Relaxed structures from a DFT study of GaMe3 adsorbed on a free monolayer of MoS2

They can include metastable forms and reference structures, such as a clean host or a free molecule. Learned potentials proposed many of the starting structures, and made any amorphous part.

A slab (C3GaH9Mo16S32), relaxed in r2SCAN+rVV10 with the first atom held:
61
Lattice="12.6927 0 0 -6.3464 10.9922 0 0 0 24" pbc="T T F"
S 1.587 0.916 5
S 4.761 0.916 5.003
S 7.934 0.921 4.999
S 11.106 0.919 4.999
S -0.001 3.669 4.998
S 3.174 3.667 4.997
S 6.347 3.666 4.998
S 9.521 3.667 4.999
S -1.59 6.417 5.003
S 1.587 6.416 4.997
S 4.761 6.416 4.998
S 7.937 6.417 5
S -3.172 9.164 5.015
S -0.002 9.166 5
S 3.176 9.164 4.998
S 6.35 9.166 5.003
Mo 0 1.837 6.552
Mo 3.174 1.836 6.553
Mo 6.347 1.835 6.556
Mo 9.52 1.836 6.555
Mo -1.586 4.584 6.556
Mo 1.587 4.584 6.553
Mo 4.761 4.583 6.553
Mo 7.933 4.582 6.552
Mo -3.173 7.328 6.565
Mo 0.001 7.332 6.553
Mo 3.174 7.332 6.553
Mo 6.347 7.331 6.553
Mo -4.762 10.082 6.565
Mo -1.582 10.081 6.565
Mo 1.589 10.08 6.552
Mo 4.761 10.08 6.556
S 1.585 0.929 8.107
S 4.76 0.925 8.114
S 7.934 0.919 8.111
S 11.108 0.921 8.111
S 0.001 3.668 8.109
S 3.174 3.668 8.109
S 6.347 3.668 8.109
S 9.519 3.668 8.111
S -1.581 6.414 8.114
S 1.588 6.416 8.109
S 4.76 6.415 8.109
S 7.927 6.409 8.107
S -3.172 9.164 8.125
S 0.01 9.161 8.107
S 3.174 9.164 8.109
S 6.343 9.161 8.115
H -3.157 6.606 10.752
H -5.398 10.436 10.752
H -0.959 10.463 10.753
H 2.252 0.603 11.084
H 7.881 7.156 11.083
H -0.607 8.755 11.083
Ga -3.171 9.168 11.148
C -3.761 7.303 11.335
C -1.26 9.59 11.335
C -4.492 10.612 11.335
H -3.632 7.032 12.389
H -1.09 9.838 12.389
H -4.791 10.634 12.389

A slab (C3GaH9Mo16S32), relaxed in r2SCAN+rVV10 with the first atom held:
61
Lattice="12.6927 0 0 -6.3464 10.9922 0 0 0 24" pbc="T T F"
S 1.587 0.916 5
S 4.759 0.917 5.001
S 7.933 0.919 5
S 11.104 0.917 5
S -0.004 3.667 5.002
S 3.171 3.666 5
S 6.345 3.666 5
S 9.522 3.667 5.005
S -1.588 6.414 5.017
S 1.582 6.416 5.005
S 4.756 6.414 5
S 7.934 6.415 5.002
S -3.175 9.158 5.005
S -0.002 9.158 5.003
S 3.173 9.161 5.001
S 6.345 9.163 5
Mo 0 1.832 6.553
Mo 3.172 1.833 6.556
Mo 6.345 1.833 6.556
Mo 9.519 1.834 6.558
Mo -1.587 4.578 6.567
Mo 1.585 4.582 6.556
Mo 4.758 4.582 6.556
Mo 7.931 4.581 6.555
Mo -3.178 7.331 6.567
Mo 0.001 7.332 6.568
Mo 3.171 7.33 6.558
Mo 6.343 7.33 6.553
Mo -4.761 10.077 6.558
Mo -1.588 10.078 6.557
Mo 1.586 10.079 6.554
Mo 4.758 10.078 6.557
S 1.585 0.918 8.111
S 4.759 0.918 8.112
S 7.932 0.917 8.112
S 11.106 0.917 8.113
S 0.006 3.658 8.107
S 3.172 3.665 8.112
S 6.345 3.666 8.112
S 9.514 3.664 8.117
S -1.589 6.413 8.127
S 1.589 6.411 8.118
S 4.759 6.414 8.111
S 7.921 6.411 8.107
S -3.175 9.165 8.118
S 0.002 9.171 8.108
S 3.171 9.163 8.113
S 6.344 9.161 8.112
H -1.46 3.821 10.797
H -3.907 7.543 10.812
H 0.538 7.798 10.805
H 0.165 4.492 11.044
H 8.557 5.795 11.033
H -0.86 8.869 11.031
Ga -1.609 6.386 11.151
C -0.881 4.571 11.34
C -3.546 6.659 11.342
C -0.405 7.927 11.339
H -0.944 4.314 12.403
H -3.737 6.825 12.408
H -0.16 8.012 12.404

A slab (C3GaH9Mo16S32), relaxed in r2SCAN+rVV10 with the first atom held:
61
Lattice="12.6927 0 0 -6.3464 10.9922 0 0 0 24" pbc="T T F"
S 1.587 0.916 5
S 4.756 0.916 5.003
S 7.931 0.914 5.001
S 11.106 0.914 5.001
S 0.002 3.663 5.003
S 3.172 3.662 5.013
S 6.342 3.662 5
S 9.521 3.661 4.998
S -1.589 6.409 4.996
S 1.586 6.407 5
S 4.758 6.407 5.003
S 7.931 6.411 4.996
S -3.173 9.158 4.996
S -0.001 9.161 4.998
S 3.172 9.157 5.001
S 6.343 9.157 4.998
Mo 7.934 4.579 6.55
Mo -0.003 7.328 6.55
Mo -0.001 1.83 6.556
Mo 3.171 1.826 6.563
Mo 6.345 1.83 6.556
Mo 9.518 1.83 6.555
Mo -1.587 4.578 6.554
Mo 1.582 4.58 6.563
Mo 4.762 4.579 6.563
Mo -3.174 7.326 6.552
Mo 3.172 7.326 6.556
Mo 6.345 7.325 6.554
Mo -4.762 10.072 6.55
Mo -1.588 10.075 6.555
Mo 1.585 10.074 6.555
Mo 4.759 10.074 6.555
S 1.581 0.904 8.105
S 4.76 0.911 8.116
S 7.932 0.914 8.112
S 11.105 0.914 8.112
S -0.005 3.662 8.116
S 3.172 3.662 8.123
S 6.356 3.663 8.105
S 9.518 3.663 8.109
S -1.588 6.412 8.108
S 1.579 6.418 8.105
S 4.761 6.413 8.116
S 7.933 6.409 8.108
S -3.176 9.157 8.108
S -0.002 9.157 8.109
S 3.172 9.158 8.112
S 6.346 9.158 8.109
H 1.011 2.269 10.827
H 5.468 2.493 10.828
H 3.046 6.241 10.825
H 2.411 1.191 11.008
H 5.703 4.245 11.006
H 1.412 5.569 11.009
Ga 3.175 3.668 11.144
C 1.966 2.131 11.337
C 5.111 3.39 11.336
C 2.449 5.484 11.336
H 1.748 2.033 12.406
H 5.305 3.251 12.406
H 2.475 5.723 12.406
